Relaxed point defects in SnGeTi2Ru4 (I41/amd)

Each is one defect in a periodic cell, named by the atoms that it adds and removes. Nearby atoms may have rearranged, and its site needn't be the most stable one. Unless it was free, the lattice is the bulk crystal's, which may come from another functional.

One interstitial Ge atom (Ge11Ru40Sn10Ti20, charge +2), loosely relaxed in r2SCAN:
81
Lattice="9.2314 3.0771 -6.1377 -3.0771 9.2314 -6.1377 9.2314 3.0771 6.1377" pbc="T T T"
Sn 6.174 9.208 -9.167
Ti 6.18 12.302 -9.167
Ge 9.185 12.285 -9.244
Ru 10.648 10.777 -7.786
Ru 10.653 13.792 -7.778
Ru 4.61 7.62 -7.659
Ru 7.706 7.608 -7.667
Ru 7.693 10.819 -7.655
Ru 4.62 10.807 -7.647
Ge 12.291 11.216 -6.167
Ge 12.324 13.37 -6.177
Ti 9.232 6.13 -6.117
Ti 3.061 6.153 -6.12
Ge 6.154 6.226 -6.129
Sn -3.071 9.222 -6.134
Ti 0.001 9.191 -6.131
Sn 3.077 9.209 -6.13
Ti 6.153 9.222 -6.13
Sn 9.225 9.193 -6.133
Ge 6.158 12.289 -6.13
Ti 9.195 12.287 -6.121
Ru 4.666 4.642 -4.583
Ru 7.656 4.634 -4.586
Ru 10.816 4.587 -4.591
Ru 10.808 7.628 -4.588
Ru -1.493 7.66 -4.606
Ru 1.468 7.668 -4.609
Ru 4.674 7.683 -4.597
Ru 7.645 7.673 -4.59
Ru 1.48 10.733 -4.597
Ru 4.686 10.749 -4.609
Ru 7.649 10.753 -4.606
Ru 10.749 10.675 -4.484
Ru 13.861 10.678 -4.497
Ru 13.866 13.897 -4.486
Ti 3.051 3.057 -3.054
Ti -0.025 6.105 -3.089
Sn 3.064 6.125 -3.06
Ti 6.177 6.119 -3.065
Ti 12.285 6.142 -3.066
Ti 3.078 9.208 -3.112
Ge 6.203 9.205 -3.106
Ti 15.412 9.201 -3.055
Ti 6.182 12.312 -3.091
Ge 6.169 3.066 -3.037
Sn 9.233 6.13 -3.028
Ti 9.207 9.187 -3.028
Ge 12.293 9.196 -3.038
Sn 9.212 12.285 -3.03
Ti 12.308 12.285 -3.024
Ru 4.745 10.713 -1.654
Ru 4.727 7.7 -1.637
Ru 1.527 1.576 -1.529
Ru 4.62 1.565 -1.521
Ru 1.513 4.501 -1.537
Ru 4.627 4.492 -1.537
Ru 7.69 4.526 -1.518
Ru 10.773 4.535 -1.509
Ru 7.692 7.723 -1.507
Ru 10.772 7.736 -1.517
Ru 13.837 7.768 -1.539
Ru 16.95 7.763 -1.538
Ru 7.694 10.674 -1.519
Ru 10.768 10.685 -1.511
Ge 3.075 2.961 0.01
Ti 6.167 3.032 0.015
Ti 3.073 5.756 -0.003
Sn 6.152 6.102 0.007
Ti 9.232 6.128 0.01
Sn 12.312 6.16 0.006
Ti 15.391 6.513 -0.001
Ti 6.191 9.203 0.018
Ge 9.228 9.204 0.009
Ru 7.761 4.588 1.54
Ru 10.728 4.602 1.531
Ru 7.736 7.66 1.532
Ru 10.704 7.671 1.541
Ru 4.564 4.547 1.557
Ru 13.836 4.661 1.641
Ge 9.232 6.131 3.048
Sn 6.168 3.06 3.077

One interstitial Ge atom (Ge11Ru40Sn10Ti20, charge +4), loosely relaxed in r2SCAN:
81
Lattice="9.2314 3.0771 -6.1377 -3.0771 9.2314 -6.1377 9.2314 3.0771 6.1377" pbc="T T T"
Sn 6.164 9.21 -9.238
Ge 9.241 12.276 -9.247
Ru 4.415 10.681 -7.923
Ru 4.608 7.615 -7.701
Ru 7.677 7.633 -7.667
Ru 10.787 13.796 -7.679
Ru 10.727 10.808 -7.644
Ru 7.607 10.909 -7.645
Ge 6.141 6.126 -6.136
Ti 3.077 6.153 -6.128
Ti 9.261 6.156 -6.136
Ti 6.123 9.036 -6.143
Sn 3.04 9.174 -6.141
Sn 9.167 9.248 -6.137
Ti -0.009 9.252 -6.143
Ge 5.39 11.554 -6.129
Ti 9.421 12.326 -6.129
Ge 12.332 12.312 -6.136
Ru 4.693 4.625 -4.593
Ru 7.637 4.62 -4.61
Ru 10.836 4.625 -4.643
Ru 4.67 7.648 -4.582
Ru -1.483 7.684 -4.604
Ru 1.459 7.683 -4.591
Ru 7.612 7.699 -4.603
Ru 10.837 7.722 -4.622
Ru 10.794 10.747 -4.633
Ru 13.785 10.736 -4.619
Ru 7.554 10.818 -4.614
Ru 13.781 13.836 -4.643
Ru 10.822 13.858 -4.595
Ru 4.531 10.548 -4.35
Ge 6.144 3.109 -3.111
Ti 9.228 3.079 -3.131
Ti 6.161 6.143 -3.052
Ti -0.007 6.163 -3.052
Sn 3.076 6.153 -3.053
Sn 9.221 6.174 -3.104
Ti 12.375 6.243 -3.142
Ti 9.223 9.235 -3.086
Ge 12.31 9.23 -3.079
Ti 15.397 9.222 -3.088
Ti 12.245 12.218 -3.14
Ti 3.154 3.146 -2.995
Ti 2.998 9.159 -2.995
Ge 6.17 9.191 -3.017
Ti 6.157 12.304 -3.01
Sn 9.227 12.282 -3.048
Ru 10.972 4.709 -1.786
Ru 10.781 7.768 -1.565
Ru 1.538 1.613 -1.498
Ru 4.598 1.589 -1.543
Ru 7.756 4.488 -1.529
Ru 1.529 4.587 -1.512
Ru 4.655 4.576 -1.509
Ru 4.621 7.721 -1.509
Ru 7.711 7.749 -1.528
Ru 13.864 7.769 -1.546
Ru 16.932 7.767 -1.536
Ru 4.619 10.693 -1.498
Ru 7.687 10.694 -1.531
Ru 10.757 10.689 -1.544
Ge 3.055 3.071 -0.002
Ti 5.969 3.059 0.002
Ge 10.001 3.819 0
Sn 6.218 6.134 0.001
Ti 15.397 6.13 -0.007
Ti 3.077 6.153 -0.005
Sn 12.347 6.21 -0.001
Ti 9.264 6.339 -0.012
Ti 6.126 9.227 0.003
Ge 9.244 9.256 -0.001
Sn 6.155 12.307 -0.002
Ru 4.567 1.524 1.542
Ru 7.848 4.545 1.503
Ru 4.593 4.636 1.502
Ru 7.771 7.682 1.535
Ru 10.712 7.733 1.554
Ru 10.855 4.829 1.784
Sn 6.161 3.101 3.087
Ge 9.218 6.19 3.116

One interstitial Ge atom (Ge11Ru40Sn10Ti20, charge -2), loosely relaxed in r2SCAN:
81
Lattice="9.2314 3.0771 -6.1377 -3.0771 9.2314 -6.1377 9.2314 3.0771 6.1377" pbc="T T T"
Sn 6.121 9.239 -9.215
Ge 9.232 12.303 -9.237
Ru 7.783 10.757 -7.798
Ru 7.684 7.667 -7.665
Ru 4.576 10.812 -7.695
Ru 10.789 10.819 -7.67
Ru 10.792 13.796 -7.7
Ru 4.553 7.666 -7.634
Ti 6.124 9.181 -6.152
Ge 6.982 12.211 -6.202
Ge 6.128 6.153 -6.122
Ti 9.176 6.152 -6.126
Ti -0.048 9.221 -6.149
Sn 3.033 9.24 -6.128
Sn 9.227 9.23 -6.132
Ti 12.293 9.254 -6.135
Ti 9.481 12.324 -6.131
Ge 12.345 12.307 -6.15
Ru 4.648 4.578 -4.612
Ru 7.607 4.601 -4.627
Ru 10.797 4.625 -4.615
Ru 4.65 7.619 -4.626
Ru -1.492 7.725 -4.63
Ru 1.456 7.695 -4.616
Ru 7.603 7.687 -4.602
Ru 10.79 7.713 -4.587
Ru 10.825 10.766 -4.591
Ru 13.753 10.774 -4.597
Ru 10.841 13.835 -4.603
Ru 13.773 13.85 -4.614
Ru 4.686 10.544 -4.54
Ru 7.653 10.658 -4.515
Ti 3.067 3.082 -3.091
Ge 6.135 3.076 -3.094
Ti 9.2 3.068 -3.115
Ti -0.003 6.14 -3.123
Ti 6.13 6.133 -3.077
Sn 3.056 6.152 -3.095
Sn 9.197 6.159 -3.086
Ti 12.29 6.181 -3.075
Ti 3.074 9.204 -3.074
Sn 9.192 12.289 -3.074
Ge 6.129 9.166 -3.031
Ti 9.218 9.203 -3.043
Ge 12.258 9.234 -3.044
Ti 15.253 9.308 -2.999
Ti 12.305 12.319 -3.05
Ru 7.642 4.534 -1.707
Ru 4.553 1.573 -1.576
Ru 10.816 4.598 -1.632
Ru 1.523 1.612 -1.531
Ru 1.539 4.589 -1.518
Ru 4.549 4.581 -1.542
Ru 4.604 7.723 -1.52
Ru 7.666 7.734 -1.522
Ru 10.746 7.732 -1.538
Ru 13.807 7.754 -1.533
Ru 4.592 10.703 -1.536
Ru 7.668 10.686 -1.533
Ru 10.743 10.711 -1.533
Ru 16.876 7.788 -1.416
Ge 2.954 3.082 0.008
Ti 5.729 3.061 -0.021
Sn 6.176 6.109 0.038
Ti 9.141 6.129 0.017
Sn 12.297 6.135 -0.013
Ti 15.381 6.168 -0.027
Ti 6.147 9.229 0.006
Ge 9.212 9.237 -0.017
Ti 12.273 9.213 -0.002
Ge 7.973 3.401 0.404
Ru 4.462 4.642 1.543
Ru 10.705 7.69 1.51
Ru 7.746 7.823 1.504
Ru 4.496 1.527 1.557
Ru 10.718 4.682 1.602
Ru 7.757 5.065 1.971
Sn 6.186 3.118 3.015
Ti 9.13 3.09 3.042
Ge 9.329 6.284 3.188
Sn 9.213 3.077 6.113

One interstitial Ge atom (Ge11Ru40Sn10Ti20, charge -4), loosely relaxed in r2SCAN:
81
Lattice="9.2314 3.0771 -6.1377 -3.0771 9.2314 -6.1377 9.2314 3.0771 6.1377" pbc="T T T"
Ru 4.537 10.882 -10.455
Sn 6.13 9.218 -9.178
Ge 9.211 12.312 -9.247
Ru 10.716 10.847 -7.878
Ru 4.613 7.587 -7.655
Ru 7.693 7.626 -7.67
Ru 7.652 10.806 -7.683
Ru 10.744 13.797 -7.738
Ru 4.592 10.861 -7.61
Ge 6.153 6.136 -6.154
Ti -0.022 9.214 -6.173
Sn 3.054 9.222 -6.172
Ti 6.117 9.225 -6.16
Ge 13.268 12.609 -6.165
Sn 15.318 15.304 -6.154
Ti 9.228 6.121 -6.148
Sn 9.267 9.264 -6.118
Ti 12.235 9.272 -6.129
Ti 8.879 12.32 -6.137
Ge 11.186 11.984 -5.821
Ru 1.446 7.682 -4.656
Ru 4.644 10.789 -4.704
Ru 10.806 4.548 -4.614
Ru 7.626 4.617 -4.627
Ru 4.679 4.664 -4.607
Ru 10.819 7.554 -4.636
Ru -1.485 7.684 -4.598
Ru 4.657 7.687 -4.649
Ru 7.611 7.682 -4.622
Ru 7.574 10.755 -4.621
Ru 13.776 10.739 -4.518
Ru 10.839 10.35 -4.217
Ti 3.042 9.233 -3.16
Ti 3.054 3.088 -3.063
Ti -0.008 6.149 -3.065
Sn 3.05 6.146 -3.1
Sn 9.207 6.131 -3.098
Ti 12.291 6.108 -3.086
Ti 6.126 6.156 -3.095
Ge 6.143 9.199 -3.148
Ti 15.381 9.23 -3.07
Sn 9.276 12.276 -3.128
Ti 12.214 12.287 -3.059
Ge 6.117 3.141 -3
Ti 9.22 3.094 -3.044
Ti 9.14 9.147 -3.028
Ge 12.385 9.095 -2.955
Ru 4.692 10.745 -1.871
Ru 1.523 1.576 -1.555
Ru 4.623 7.734 -1.64
Ru 16.926 7.735 -1.557
Ru 7.707 10.709 -1.562
Ru 4.563 1.609 -1.512
Ru 1.509 4.556 -1.528
Ru 4.579 4.574 -1.539
Ru 7.656 4.593 -1.528
Ru 10.73 4.578 -1.541
Ru 7.673 7.703 -1.521
Ru 10.761 7.687 -1.527
Ru 13.869 7.713 -1.529
Ru 10.741 10.656 -1.441
Ge 3.04 3.063 -0.01
Ti 6.113 3.084 -0.011
Ge 9.137 3.088 -0.012
Ti 15.417 6.113 -0.007
Sn 6.09 6.175 0.004
Ti 9.207 6.154 -0.008
Sn 12.32 6.151 0
Ti 6.426 9.224 0.023
Ge 9.27 9.205 0.005
Ti 12.291 9.215 0.002
Ru 4.524 1.534 1.498
Ru 4.527 4.616 1.526
Ru 7.728 4.647 1.516
Ru 10.678 4.648 1.539
Ru 7.755 7.673 1.549
Ru 10.69 7.665 1.536
Ru 13.911 4.812 1.606
Sn 6.127 3.087 3.012
Ti 9.24 3.107 3.022
Ge 9.217 6.152 3.093

One interstitial Ge atom (Ge11Ru40Sn10Ti20, charge +3, atomic moments summing to 1 μB), loosely relaxed in r2SCAN:
81
Lattice="9.2314 3.0771 -6.1377 -3.0771 9.2314 -6.1377 9.2314 3.0771 6.1377" pbc="T T T"
Ge 9.24 12.273 -9.254
Sn 6.161 9.21 -9.243
Ru 4.426 10.707 -7.956
Ru 4.607 7.613 -7.698
Ru 7.676 7.636 -7.67
Ru 7.603 10.905 -7.654
Ru 10.782 13.797 -7.68
Ru 10.724 10.809 -7.645
Ge 6.136 6.125 -6.136
Ti 3.077 6.153 -6.128
Ti 9.259 6.16 -6.136
Ti 6.122 9.037 -6.141
Sn 3.068 9.199 -6.141
Ti 0 9.254 -6.144
Sn 9.163 9.253 -6.136
Ge 5.387 11.539 -6.125
Ti 9.41 12.328 -6.13
Ge 12.328 12.31 -6.136
Ru 10.838 4.627 -4.657
Ru 13.78 13.833 -4.658
Ru 4.685 4.62 -4.596
Ru 7.632 4.625 -4.617
Ru 4.668 7.644 -4.583
Ru -1.477 7.679 -4.612
Ru 1.467 7.687 -4.594
Ru 7.613 7.702 -4.6
Ru 10.836 7.726 -4.623
Ru 10.794 10.749 -4.632
Ru 13.786 10.731 -4.62
Ru 1.496 10.753 -4.597
Ru 7.556 10.819 -4.604
Ru 10.816 13.859 -4.596
Ru 4.555 10.552 -4.313
Ge 6.145 3.111 -3.119
Ti 9.229 3.078 -3.143
Ti 6.16 6.14 -3.055
Ti -0.007 6.166 -3.055
Sn 3.076 6.153 -3.051
Sn 9.224 6.174 -3.109
Ti 12.373 6.237 -3.14
Ti 9.226 9.24 -3.084
Ge 12.31 9.23 -3.081
Ti 15.395 9.218 -3.085
Ti 12.25 12.225 -3.138
Ti 3.148 3.142 -2.997
Ti 3.002 9.162 -2.995
Ge 6.173 9.189 -3.008
Ti 6.157 12.305 -3.001
Sn 9.226 12.285 -3.044
Ru 10.962 4.686 -1.818
Ru 10.783 7.77 -1.563
Ru 1.539 1.616 -1.485
Ru 4.602 1.588 -1.543
Ru 7.761 4.492 -1.537
Ru 1.528 4.592 -1.51
Ru 4.657 4.574 -1.509
Ru 4.622 7.716 -1.507
Ru 7.712 7.746 -1.531
Ru 13.856 7.765 -1.546
Ru 16.926 7.77 -1.529
Ru 4.617 10.689 -1.483
Ru 7.693 10.69 -1.524
Ru 10.766 10.694 -1.543
Ge 3.058 3.073 -0.002
Ti 5.975 3.056 -0.001
Ge 9.994 3.835 -0.002
Sn 6.222 6.129 0.001
Ti 15.388 6.128 -0.008
Ti 3.078 6.153 -0.004
Sn 12.322 6.186 -0.002
Ti 9.265 6.343 -0.01
Ti 6.127 9.223 0.004
Ge 9.249 9.257 -0.002
Sn 6.156 12.307 -0.003
Ru 7.846 4.545 1.512
Ru 4.595 4.634 1.504
Ru 7.771 7.679 1.538
Ru 10.715 7.736 1.553
Ru 10.833 4.821 1.814
Sn 6.163 3.097 3.091
Ge 9.216 6.191 3.124

One interstitial Ge atom (Ge11Ru40Sn10Ti20, charge -1, atomic moments summing to 1 μB), loosely relaxed in r2SCAN:
81
Lattice="9.2314 3.0771 -6.1377 -3.0771 9.2314 -6.1377 9.2314 3.0771 6.1377" pbc="T T T"
Sn 6.119 9.245 -9.215
Ge 9.217 12.302 -9.229
Ru 7.754 10.77 -7.774
Ru 4.571 7.655 -7.652
Ru 7.672 7.663 -7.665
Ru 4.565 10.811 -7.706
Ru 10.779 10.812 -7.662
Ru 10.793 13.798 -7.697
Ge 7.046 12.29 -6.155
Ge 6.13 6.143 -6.132
Ti 9.18 6.155 -6.131
Ti -0.055 9.227 -6.15
Sn 3.034 9.227 -6.13
Ti 6.123 9.173 -6.14
Sn 9.219 9.23 -6.132
Ti 12.282 9.248 -6.134
Ti 9.512 12.321 -6.124
Ge 12.354 12.313 -6.138
Ru 4.661 4.575 -4.604
Ru 7.612 4.605 -4.616
Ru 10.789 4.627 -4.613
Ru 4.654 7.587 -4.631
Ru -1.507 7.733 -4.619
Ru 1.445 7.697 -4.612
Ru 7.606 7.681 -4.605
Ru 10.797 7.711 -4.593
Ru 10.826 10.764 -4.588
Ru 13.753 10.776 -4.594
Ru 10.842 13.845 -4.595
Ru 13.77 13.862 -4.606
Ru 4.673 10.45 -4.469
Ru 7.647 10.656 -4.507
Ti 3.068 3.095 -3.078
Ge 6.138 3.084 -3.074
Ti 9.197 3.083 -3.096
Sn 3.049 6.15 -3.094
Ti 6.127 6.138 -3.077
Ti -0.011 6.151 -3.111
Sn 9.197 6.161 -3.082
Ti 12.301 6.186 -3.079
Ti 3.039 9.188 -3.059
Sn 9.191 12.297 -3.068
Ti 12.295 12.317 -3.051
Ge 6.146 9.144 -3.007
Ti 9.225 9.21 -3.047
Ge 12.271 9.243 -3.042
Ti 15.309 9.297 -3.028
Ru 4.545 1.579 -1.562
Ru 7.637 4.566 -1.622
Ru 10.819 4.622 -1.628
Ru 1.506 1.622 -1.538
Ru 1.519 4.585 -1.527
Ru 4.548 4.588 -1.537
Ru 4.592 7.724 -1.522
Ru 7.679 7.745 -1.524
Ru 10.757 7.742 -1.54
Ru 13.828 7.758 -1.545
Ru 16.883 7.783 -1.482
Ru 4.591 10.703 -1.526
Ru 7.664 10.689 -1.532
Ru 10.744 10.714 -1.534
Ge 2.942 3.08 0
Ti 5.705 3.08 -0.002
Sn 6.145 6.159 0.017
Ti 9.19 6.201 0.005
Sn 12.316 6.152 -0.012
Ti 15.379 6.166 -0.029
Ti 6.135 9.249 0.008
Ti 12.287 9.216 -0.003
Ge 9.209 9.255 -0.015
Ge 7.989 3.16 0.373
Ru 10.701 7.704 1.509
Ru 7.742 7.819 1.507
Ru 4.489 1.525 1.556
Ru 4.482 4.653 1.55
Ru 10.73 4.724 1.621
Ru 7.759 5.004 1.776
Sn 6.196 3.102 2.999
Ti 9.129 3.087 3.017
Ge 9.262 6.263 3.154
Sn 9.207 3.085 6.108

One interstitial Ge atom (Ge11Ru40Sn10Ti20, charge -3, atomic moments summing to 1 μB), loosely relaxed in r2SCAN:
81
Lattice="9.2314 3.0771 -6.1377 -3.0771 9.2314 -6.1377 9.2314 3.0771 6.1377" pbc="T T T"
Sn 6.127 9.215 -9.193
Ge 9.215 12.313 -9.241
Ru 10.719 10.848 -7.869
Ru 4.61 7.594 -7.662
Ru 7.691 7.631 -7.671
Ru 7.64 10.803 -7.692
Ru 10.747 13.799 -7.727
Ru 4.588 10.852 -7.646
Ge 6.151 6.151 -6.156
Ti -0.011 9.216 -6.173
Sn 3.058 9.227 -6.172
Ti 6.117 9.222 -6.161
Ge 13.216 12.479 -6.175
Ti 9.23 6.131 -6.149
Ti 12.229 9.247 -6.126
Sn 9.261 9.266 -6.12
Ti 8.836 12.319 -6.143
Ge 11.117 12.01 -5.795
Ru 4.64 10.785 -4.671
Ru 7.627 4.619 -4.631
Ru 10.815 4.555 -4.609
Ru 4.679 4.675 -4.618
Ru 10.821 7.552 -4.636
Ru -1.481 7.683 -4.6
Ru 1.455 7.691 -4.649
Ru 4.657 7.699 -4.642
Ru 7.609 7.687 -4.624
Ru 7.562 10.751 -4.614
Ru 13.787 10.71 -4.521
Ru 13.799 13.96 -4.417
Ru 10.841 10.338 -4.22
Ti 3.056 3.095 -3.065
Ti 9.224 3.091 -3.06
Sn 3.05 6.147 -3.098
Ti 6.135 6.15 -3.106
Sn 9.205 6.135 -3.1
Ti 12.294 6.112 -3.081
Ti -0.006 6.151 -3.066
Ti 3.047 9.238 -3.139
Ge 6.136 9.208 -3.129
Ti 15.389 9.225 -3.065
Sn 9.278 12.278 -3.132
Ti 12.213 12.289 -3.085
Ge 6.131 3.138 -3.015
Ti 9.136 9.147 -3.027
Ge 12.383 9.092 -2.953
Ru 4.695 10.766 -1.763
Ru 1.532 1.583 -1.559
Ru 4.645 7.718 -1.642
Ru 16.926 7.739 -1.557
Ru 7.705 10.708 -1.561
Ru 4.572 1.608 -1.518
Ru 1.51 4.556 -1.527
Ru 4.585 4.572 -1.543
Ru 7.66 4.581 -1.536
Ru 10.721 4.579 -1.549
Ru 7.676 7.702 -1.517
Ru 10.759 7.69 -1.525
Ru 13.869 7.718 -1.52
Ru 10.743 10.664 -1.444
Ge 3.051 3.062 -0.011
Ti 6.112 3.081 -0.012
Ge 9.12 3.08 -0.015
Sn 6.106 6.158 0.003
Ti 9.208 6.152 -0.007
Sn 12.312 6.15 0.002
Ti 15.4 6.151 -0.012
Ti 6.424 9.222 0.021
Ge 9.273 9.21 0.006
Ti 12.286 9.225 0.004
Sn 6.13 12.27 -0.019
Ru 4.533 1.532 1.505
Ru 4.533 4.61 1.528
Ru 7.73 4.637 1.522
Ru 10.67 4.646 1.545
Ru 7.756 7.673 1.543
Ru 10.69 7.669 1.535
Ru 13.923 4.836 1.611
Sn 6.128 3.083 3.027
Ti 9.24 3.107 3.029
Ge 9.216 6.156 3.092

Ti in place of one Ru atom (Ge10Ru39Sn10Ti21, charge -2), relaxed in r2SCAN:
80
Lattice="9.2314 3.0771 -6.1377 -3.0771 9.2314 -6.1377 9.2314 3.0771 6.1377" pbc="T T T"
Sn 6.144 9.219 -9.209
Ti 6.149 12.28 -9.231
Ge 9.209 12.273 -9.224
Ru 4.607 7.634 -7.668
Ru 7.685 7.633 -7.672
Ru 4.609 10.823 -7.664
Ru 7.683 10.809 -7.668
Ru 10.758 10.836 -7.683
Ru 10.766 13.777 -7.668
Ti 3.062 6.152 -6.131
Ge 6.148 6.156 -6.135
Ti 9.229 6.179 -6.116
Sn -3.068 9.213 -6.122
Ti -0.014 9.195 -6.132
Sn 3.063 9.232 -6.137
Ti 6.149 9.235 -6.142
Sn 9.225 9.243 -6.138
Ti 12.294 9.246 -6.139
Ge 6.151 12.303 -6.141
Ti 9.217 12.311 -6.136
Ge 12.293 12.31 -6.144
Ru 4.657 4.615 -4.605
Ru 7.622 4.613 -4.604
Ti 10.864 4.612 -4.608
Ru -1.475 7.613 -4.621
Ru 1.48 7.665 -4.609
Ru 4.668 7.691 -4.601
Ru 7.611 7.713 -4.602
Ru 10.831 7.767 -4.593
Ru 4.679 10.769 -4.601
Ru 7.625 10.776 -4.602
Ru 10.82 10.802 -4.607
Ru 13.776 10.773 -4.61
Ru 13.759 13.829 -4.607
Ru 10.811 13.856 -4.604
Ti 3.06 3.08 -3.072
Ge 6.145 3.076 -3.071
Ti -0.012 6.136 -3.068
Ti 6.147 6.142 -3.072
Sn 3.071 6.153 -3.067
Sn 9.243 6.166 -3.087
Ti 12.298 6.191 -3.078
Ti 3.068 9.236 -3.082
Ge 6.141 9.23 -3.069
Ti 9.225 9.246 -3.079
Ti 15.383 9.227 -3.071
Ge 12.303 9.254 -3.066
Sn 9.215 12.316 -3.054
Ti 12.29 12.318 -3.06
Ru 1.527 1.617 -1.522
Ru 4.614 1.618 -1.54
Ru 7.682 4.548 -1.537
Ru 10.757 4.535 -1.548
Ru 1.529 4.574 -1.54
Ru 4.603 4.556 -1.53
Ru 7.686 7.743 -1.546
Ru 4.607 7.756 -1.54
Ru 10.76 7.777 -1.529
Ru 13.844 7.773 -1.524
Ru 16.915 7.754 -1.535
Ru 4.61 10.703 -1.529
Ru 7.68 10.682 -1.544
Ru 10.766 10.7 -1.541
Ge 3.058 3.112 0.017
Ti 6.151 3.076 0.009
Ti 9.228 6.141 -0.012
Sn 6.15 6.153 -0.008
Sn 12.291 6.152 -0.016
Ti 15.369 6.157 -0.007
Ti 6.155 9.215 0.004
Ge 9.222 9.208 -0.006
Ru 4.545 1.542 1.536
Ru 4.56 4.647 1.539
Ru 7.749 4.606 1.534
Ru 10.699 4.614 1.534
Ru 7.75 7.659 1.535
Ru 10.7 7.682 1.533
Sn 6.145 3.078 3.073
Ti 9.23 3.08 3.081
Ge 9.228 6.149 3.074

Ru in place of one Ti atom (Ge10Ru41Sn10Ti19, charge -2, atomic moments summing to 2 μB), relaxed in r2SCAN:
80
Lattice="9.2314 3.0771 -6.1377 -3.0771 9.2314 -6.1377 9.2314 3.0771 6.1377" pbc="T T T"
Sn 6.157 12.307 -12.188
Ru 6.157 12.306 -9.338
Sn 6.161 9.309 -9.228
Ge 9.289 12.303 -9.206
Ru 4.628 7.637 -7.692
Ru 7.69 7.63 -7.682
Ru 10.793 10.829 -7.665
Ru 4.575 10.857 -7.686
Ru 7.743 10.852 -7.685
Ru 10.783 13.782 -7.675
Sn 3.102 9.234 -6.155
Ti 6.166 9.255 -6.169
Ge 6.156 12.308 -6.175
Ti 9.224 6.129 -6.111
Ge 6.145 6.164 -6.145
Ti 0.033 9.227 -6.141
Sn 9.229 9.227 -6.143
Ti 12.311 9.231 -6.131
Ti 9.236 12.305 -6.132
Ge 12.305 12.306 -6.135
Ru 4.623 4.619 -4.613
Ru 7.513 4.614 -4.599
Ru 10.951 4.608 -4.601
Ru -1.351 7.692 -4.601
Ru 1.536 7.688 -4.613
Ru 4.691 7.698 -4.609
Ru 7.633 7.694 -4.599
Ru 10.828 7.687 -4.594
Ru 4.696 10.777 -4.603
Ru 7.632 10.771 -4.606
Ru 10.832 10.763 -4.602
Ru 13.795 10.773 -4.594
Ru 10.782 13.84 -4.611
Ru 13.667 13.855 -4.599
Ti 3.056 3.066 -3.078
Ge 6.101 3.081 -3.067
Sn 9.228 6.076 -3.088
Ti 0.019 6.151 -3.068
Sn 3.079 6.153 -3.063
Ti 6.14 6.156 -3.068
Ti 12.323 6.15 -3.073
Ti 3.103 9.239 -3.078
Ge 6.158 9.236 -3.064
Ti 9.223 9.217 -3.075
Ge 12.311 9.23 -3.072
Ti 15.4 9.245 -3.076
Sn 9.223 12.3 -3.064
Ti 12.299 12.31 -3.072
Ti 6.156 12.307 -3.048
Ru 10.761 7.748 -1.554
Ru 1.53 1.587 -1.521
Ru 4.607 1.602 -1.538
Ru 1.538 4.544 -1.523
Ru 7.646 4.53 -1.548
Ru 10.816 4.524 -1.55
Ru 4.597 4.554 -1.528
Ru 16.931 7.748 -1.522
Ru 4.618 7.764 -1.523
Ru 7.701 7.753 -1.543
Ru 13.846 7.76 -1.541
Ru 4.629 10.719 -1.521
Ru 7.689 10.714 -1.523
Ru 10.776 10.699 -1.541
Ge 3.084 3.078 0.002
Ti 6.154 3.078 0.005
Ti 9.225 6.128 -0.031
Sn 12.289 6.149 -0.018
Sn 6.161 6.156 -0.005
Ti 15.357 6.157 -0.003
Ge 9.245 9.219 -0.008
Ti 12.311 9.231 -0.008
Ti 6.164 9.255 0.026
Ru 4.608 1.542 1.527
Ru 4.558 4.622 1.536
Ru 7.759 4.612 1.532
Ru 10.693 4.608 1.534
Ru 7.755 7.692 1.537
Ru 10.7 7.684 1.528
Sn 6.167 3.083 3.074
Ge 9.232 6.148 3.073

Ru in place of one Ti atom (Ge10Ru41Sn10Ti19, charge -4), relaxed in r2SCAN:
80
Lattice="9.2314 3.0771 -6.1377 -3.0771 9.2314 -6.1377 9.2314 3.0771 6.1377" pbc="T T T"
Sn 6.162 9.372 -9.265
Ge 9.341 12.296 -9.198
Ru 4.636 7.644 -7.704
Ru 7.685 7.633 -7.686
Ru 10.803 10.828 -7.651
Ru 4.552 10.869 -7.707
Ru 7.769 10.855 -7.701
Ru 10.787 13.781 -7.676
Sn 3.126 9.239 -6.17
Ti 6.173 9.263 -6.187
Ti 9.215 6.104 -6.086
Ge 6.141 6.166 -6.14
Ti 0.069 9.225 -6.143
Sn 9.226 9.221 -6.146
Ti 12.311 9.23 -6.116
Ti 9.226 12.303 -6.129
Ge 12.3 12.314 -6.122
Sn 9.233 3.078 -5.996
Ru 4.559 4.623 -4.62
Ru 7.4 4.596 -4.581
Ru 11.068 4.582 -4.584
Ru -1.243 7.709 -4.586
Ru 1.597 7.684 -4.619
Ru 4.7 7.705 -4.606
Ru 7.637 7.691 -4.591
Ru 10.822 7.682 -4.584
Ru 1.597 10.777 -4.614
Ru 4.717 10.783 -4.604
Ru 7.633 10.769 -4.609
Ru 10.824 10.755 -4.598
Ru 13.8 10.777 -4.584
Ru 13.556 13.879 -4.581
Ru 9.236 3.082 -3.322
Ti 3.034 3.063 -3.077
Ge 6.049 3.086 -3.059
Sn 9.227 6.009 -3.126
Ti 0.035 6.141 -3.068
Ti 6.122 6.167 -3.068
Ti 12.34 6.154 -3.081
Ti 3.124 9.243 -3.078
Ge 6.161 9.24 -3.053
Ti 9.215 9.207 -3.073
Ge 12.311 9.23 -3.072
Ti 15.406 9.254 -3.075
Sn 9.21 12.297 -3.057
Ti 12.282 12.306 -3.08
Sn 3.078 6.153 -3.047
Ti 6.157 12.308 -3.035
Ru 7.615 4.526 -1.566
Ru 10.845 4.511 -1.571
Ru 10.753 7.739 -1.566
Ru 1.524 1.575 -1.504
Ru 4.605 1.603 -1.539
Ru 1.542 4.533 -1.505
Ru 4.584 4.555 -1.514
Ru 7.706 7.75 -1.547
Ru 16.932 7.742 -1.508
Ru 4.612 7.775 -1.504
Ru 13.844 7.765 -1.547
Ru 4.636 10.731 -1.503
Ru 7.689 10.721 -1.509
Ru 10.779 10.694 -1.547
Ge 9.233 3.078 -0.073
Ti 9.218 6.119 -0.051
Ge 3.09 3.07 0.015
Ti 6.165 3.082 0.008
Sn 12.265 6.145 -0.032
Sn 6.164 6.162 -0.009
Ti 15.321 6.159 -0.004
Ge 9.249 9.216 -0.004
Ti 12.311 9.231 -0.015
Ti 6.173 9.283 0.049
Ru 4.566 4.63 1.541
Ru 7.759 4.613 1.528
Ru 10.673 4.601 1.532
Ru 13.796 4.606 1.524
Ru 7.751 7.694 1.543
Ru 10.689 7.676 1.532
Sn 6.181 3.088 3.08
Ge 9.229 6.143 3.084
